Relaxed structures from a DFT study of cyclo[C(CH3)CH2CH2CHCH] adsorbed on Ir(111)

They can include metastable forms and reference structures, such as a clean host or a free molecule. Learned potentials proposed many of the starting structures, and made any amorphous part.

A slab (C6H9Ir96), relaxed in rev-vdW-DF2 with the first 64 atoms held:
111
Lattice="10.9144 0 0 -5.4572 9.4522 0 0 0 27.5" pbc="T T F"
Ir 1.364 0.788 6
Ir 4.093 0.788 6
Ir 6.822 0.788 6
Ir 9.55 0.788 6
Ir 0 3.151 6
Ir 2.729 3.151 6
Ir 5.457 3.151 6
Ir 8.186 3.151 6
Ir -1.364 5.514 6
Ir 1.364 5.514 6
Ir 4.093 5.514 6
Ir 6.822 5.514 6
Ir -2.729 7.877 6
Ir 0 7.877 6
Ir 2.729 7.877 6
Ir 5.457 7.877 6
Ir 0 0 8.228
Ir 2.729 0 8.228
Ir 5.457 0 8.228
Ir 8.186 0 8.228
Ir -1.364 2.363 8.228
Ir 1.364 2.363 8.228
Ir 4.093 2.363 8.228
Ir 6.822 2.363 8.228
Ir -2.729 4.726 8.228
Ir 0 4.726 8.228
Ir 2.729 4.726 8.228
Ir 5.457 4.726 8.228
Ir -4.093 7.089 8.228
Ir -1.364 7.089 8.228
Ir 1.364 7.089 8.228
Ir 4.093 7.089 8.228
Ir 0 1.575 10.456
Ir 2.729 1.575 10.456
Ir 5.457 1.575 10.456
Ir 8.186 1.575 10.456
Ir -1.364 3.938 10.456
Ir 1.364 3.938 10.456
Ir 4.093 3.938 10.456
Ir 6.822 3.938 10.456
Ir -2.729 6.301 10.456
Ir 0 6.301 10.456
Ir 2.729 6.301 10.456
Ir 5.457 6.301 10.456
Ir -4.093 8.665 10.456
Ir -1.364 8.665 10.456
Ir 1.364 8.665 10.456
Ir 4.093 8.665 10.456
Ir 1.364 0.788 12.684
Ir 4.093 0.788 12.684
Ir 6.822 0.788 12.684
Ir 9.55 0.788 12.684
Ir 0 3.151 12.684
Ir 2.729 3.151 12.684
Ir 5.457 3.151 12.684
Ir 8.186 3.151 12.684
Ir -1.364 5.514 12.684
Ir 1.364 5.514 12.684
Ir 4.093 5.514 12.684
Ir 6.822 5.514 12.684
Ir -2.729 7.877 12.684
Ir 0 7.877 12.684
Ir 2.729 7.877 12.684
Ir 5.457 7.877 12.684
Ir 0.016 0.004 14.915
Ir 2.721 0.004 14.915
Ir 5.457 0 14.897
Ir 8.196 0.001 14.895
Ir 1.37 2.34 14.929
Ir 4.082 2.35 14.916
Ir -1.35 2.355 14.915
Ir 6.825 2.365 14.896
Ir -2.725 4.727 14.9
Ir 0.006 4.713 14.897
Ir 2.732 4.711 14.895
Ir 5.463 4.725 14.899
Ir -4.085 7.102 14.908
Ir -1.366 7.093 14.902
Ir 1.37 7.084 14.894
Ir 4.107 7.089 14.896
Ir 5.491 1.577 17.071
Ir 8.182 1.571 17.074
Ir -1.357 3.945 17.078
Ir 4.107 3.944 17.081
Ir 6.832 3.937 17.079
Ir 1.379 3.952 17.072
Ir -2.716 6.291 17.078
Ir 0.018 6.285 17.079
Ir 2.741 6.288 17.08
Ir 5.466 6.296 17.082
Ir -1.325 8.63 17.072
Ir 4.077 8.635 17.065
Ir 1.382 8.654 17.074
Ir -0.019 1.571 17.172
Ir 2.78 1.56 17.199
Ir -4.083 8.674 17.189
C 1.375 0.159 19.151
C 0.182 1.068 19.238
C 2.578 1.064 19.301
H -1.371 8.918 19.362
H 10.167 0.566 19.539
H 2.51 3.242 19.693
H 0.094 3.196 19.83
H -4.091 8.7 19.781
C 3.803 0.404 19.897
H 4.683 1.065 19.888
C 0.57 2.251 20.128
C 2.114 2.301 20.102
H 3.597 0.108 20.945
H 2.516 2.221 21.128
H 0.219 2.031 21.153

A slab (C6H9Ir96), relaxed in rev-vdW-DF2 with the first 64 atoms held:
111
Lattice="10.9144 0 0 -5.4572 9.4522 0 0 0 27.5" pbc="T T F"
Ir 1.364 0.788 6
Ir 4.093 0.788 6
Ir 6.822 0.788 6
Ir 9.55 0.788 6
Ir 0 3.151 6
Ir 2.729 3.151 6
Ir 5.457 3.151 6
Ir 8.186 3.151 6
Ir -1.364 5.514 6
Ir 1.364 5.514 6
Ir 4.093 5.514 6
Ir 6.822 5.514 6
Ir -2.729 7.877 6
Ir 0 7.877 6
Ir 2.729 7.877 6
Ir 5.457 7.877 6
Ir 0 0 8.228
Ir 2.729 0 8.228
Ir 5.457 0 8.228
Ir 8.186 0 8.228
Ir -1.364 2.363 8.228
Ir 1.364 2.363 8.228
Ir 4.093 2.363 8.228
Ir 6.822 2.363 8.228
Ir -2.729 4.726 8.228
Ir 0 4.726 8.228
Ir 2.729 4.726 8.228
Ir 5.457 4.726 8.228
Ir -4.093 7.089 8.228
Ir -1.364 7.089 8.228
Ir 1.364 7.089 8.228
Ir 4.093 7.089 8.228
Ir 0 1.575 10.456
Ir 2.729 1.575 10.456
Ir 5.457 1.575 10.456
Ir 8.186 1.575 10.456
Ir -1.364 3.938 10.456
Ir 1.364 3.938 10.456
Ir 4.093 3.938 10.456
Ir 6.822 3.938 10.456
Ir -2.729 6.301 10.456
Ir 0 6.301 10.456
Ir 2.729 6.301 10.456
Ir 5.457 6.301 10.456
Ir -4.093 8.665 10.456
Ir -1.364 8.665 10.456
Ir 1.364 8.665 10.456
Ir 4.093 8.665 10.456
Ir 1.364 0.788 12.684
Ir 4.093 0.788 12.684
Ir 6.822 0.788 12.684
Ir 9.55 0.788 12.684
Ir 0 3.151 12.684
Ir 2.729 3.151 12.684
Ir 5.457 3.151 12.684
Ir 8.186 3.151 12.684
Ir -1.364 5.514 12.684
Ir 1.364 5.514 12.684
Ir 4.093 5.514 12.684
Ir 6.822 5.514 12.684
Ir -2.729 7.877 12.684
Ir 0 7.877 12.684
Ir 2.729 7.877 12.684
Ir 5.457 7.877 12.684
Ir -1.362 2.364 14.903
Ir 1.368 2.356 14.896
Ir 4.097 2.353 14.893
Ir 6.831 2.365 14.893
Ir -0.004 4.725 14.893
Ir 2.735 4.722 14.894
Ir 5.472 4.727 14.893
Ir -2.723 4.762 14.945
Ir -4.075 7.095 14.93
Ir -1.37 7.082 14.901
Ir 1.365 7.085 14.897
Ir 4.106 7.085 14.904
Ir -5.442 9.442 14.917
Ir -2.733 9.436 14.907
Ir -0.008 9.437 14.911
Ir 2.738 9.451 14.896
Ir 0.011 1.581 17.08
Ir 2.744 1.589 17.069
Ir 5.47 1.567 17.082
Ir 8.195 1.566 17.079
Ir -1.338 3.915 17.079
Ir 1.377 3.929 17.08
Ir 4.101 3.92 17.076
Ir 6.824 3.907 17.07
Ir 0.033 6.278 17.071
Ir 2.729 6.29 17.08
Ir 5.432 6.273 17.069
Ir -1.312 8.665 17.065
Ir 1.388 8.657 17.079
Ir 4.09 8.658 17.078
Ir -4.107 8.682 17.184
Ir -2.725 6.276 17.31
H 5.734 5.852 19.185
C -2.568 7.558 19.205
C -3.703 8.512 19.273
H -1.536 7.87 19.424
C -3.007 6.207 19.483
H 2.026 0.066 19.615
H -1.075 5.31 19.896
C 6.442 6.302 19.935
H 5.124 8.086 19.898
H 8.463 4.185 20.027
C 6.16 7.802 20.13
C -2.126 5.221 20.208
H 6.27 5.707 20.847
H -4.563 8.074 21.185
H -2.186 5.406 21.297

A slab (C6H9Ir96), relaxed in rev-vdW-DF2 with the first 64 atoms held:
111
Lattice="10.9144 0 0 -5.4572 9.4522 0 0 0 27.5" pbc="T T F"
Ir 1.364 0.788 6
Ir 4.093 0.788 6
Ir 6.822 0.788 6
Ir 9.55 0.788 6
Ir 0 3.151 6
Ir 2.729 3.151 6
Ir 5.457 3.151 6
Ir 8.186 3.151 6
Ir -1.364 5.514 6
Ir 1.364 5.514 6
Ir 4.093 5.514 6
Ir 6.822 5.514 6
Ir -2.729 7.877 6
Ir 0 7.877 6
Ir 2.729 7.877 6
Ir 5.457 7.877 6
Ir 0 0 8.228
Ir 2.729 0 8.228
Ir 5.457 0 8.228
Ir 8.186 0 8.228
Ir -1.364 2.363 8.228
Ir 1.364 2.363 8.228
Ir 4.093 2.363 8.228
Ir 6.822 2.363 8.228
Ir -2.729 4.726 8.228
Ir 0 4.726 8.228
Ir 2.729 4.726 8.228
Ir 5.457 4.726 8.228
Ir -4.093 7.089 8.228
Ir -1.364 7.089 8.228
Ir 1.364 7.089 8.228
Ir 4.093 7.089 8.228
Ir 0 1.575 10.456
Ir 2.729 1.575 10.456
Ir 5.457 1.575 10.456
Ir 8.186 1.575 10.456
Ir -1.364 3.938 10.456
Ir 1.364 3.938 10.456
Ir 4.093 3.938 10.456
Ir 6.822 3.938 10.456
Ir -2.729 6.301 10.456
Ir 0 6.301 10.456
Ir 2.729 6.301 10.456
Ir 5.457 6.301 10.456
Ir -4.093 8.665 10.456
Ir -1.364 8.665 10.456
Ir 1.364 8.665 10.456
Ir 4.093 8.665 10.456
Ir 1.364 0.788 12.684
Ir 4.093 0.788 12.684
Ir 6.822 0.788 12.684
Ir 9.55 0.788 12.684
Ir 0 3.151 12.684
Ir 2.729 3.151 12.684
Ir 5.457 3.151 12.684
Ir 8.186 3.151 12.684
Ir -1.364 5.514 12.684
Ir 1.364 5.514 12.684
Ir 4.093 5.514 12.684
Ir 6.822 5.514 12.684
Ir -2.729 7.877 12.684
Ir 0 7.877 12.684
Ir 2.729 7.877 12.684
Ir 5.457 7.877 12.684
Ir 2.736 0.002 14.895
Ir 5.462 0.014 14.909
Ir 8.186 0.001 14.895
Ir -1.365 2.365 14.894
Ir 1.374 2.367 14.893
Ir 4.102 2.372 14.902
Ir 6.822 2.376 14.905
Ir 0.004 4.724 14.902
Ir 2.763 4.707 14.941
Ir 5.46 4.709 14.931
Ir 8.176 4.714 14.916
Ir -1.365 7.08 14.892
Ir 1.367 7.081 14.897
Ir 4.096 7.078 14.894
Ir 6.819 7.078 14.903
Ir -5.453 9.45 14.896
Ir 5.457 1.53 17.066
Ir 0.008 1.568 17.078
Ir 2.716 1.563 17.07
Ir 8.212 1.554 17.072
Ir -1.34 3.928 17.08
Ir 1.354 3.927 17.077
Ir -2.713 6.305 17.076
Ir 0.004 6.299 17.08
Ir 2.717 6.316 17.072
Ir 5.463 6.339 17.07
Ir -1.358 8.648 17.08
Ir -4.075 8.67 17.084
Ir 1.373 8.657 17.078
Ir 4.099 8.669 17.075
Ir 6.865 3.938 17.182
Ir 4.094 3.949 17.313
H 4.996 6.305 19.147
C 5.113 3.187 19.208
C 6.515 3.677 19.271
H 4.856 2.144 19.442
C 4.178 4.259 19.478
H 7.241 2.933 19.621
H 2.412 3.071 19.91
C 5.012 5.474 19.912
H 7.218 5.691 19.889
H 2.164 4.832 20.031
C 6.44 4.949 20.121
C 2.882 4.018 20.211
H 4.584 5.951 20.809
H 6.568 4.654 21.18
H 3.08 3.979 21.299
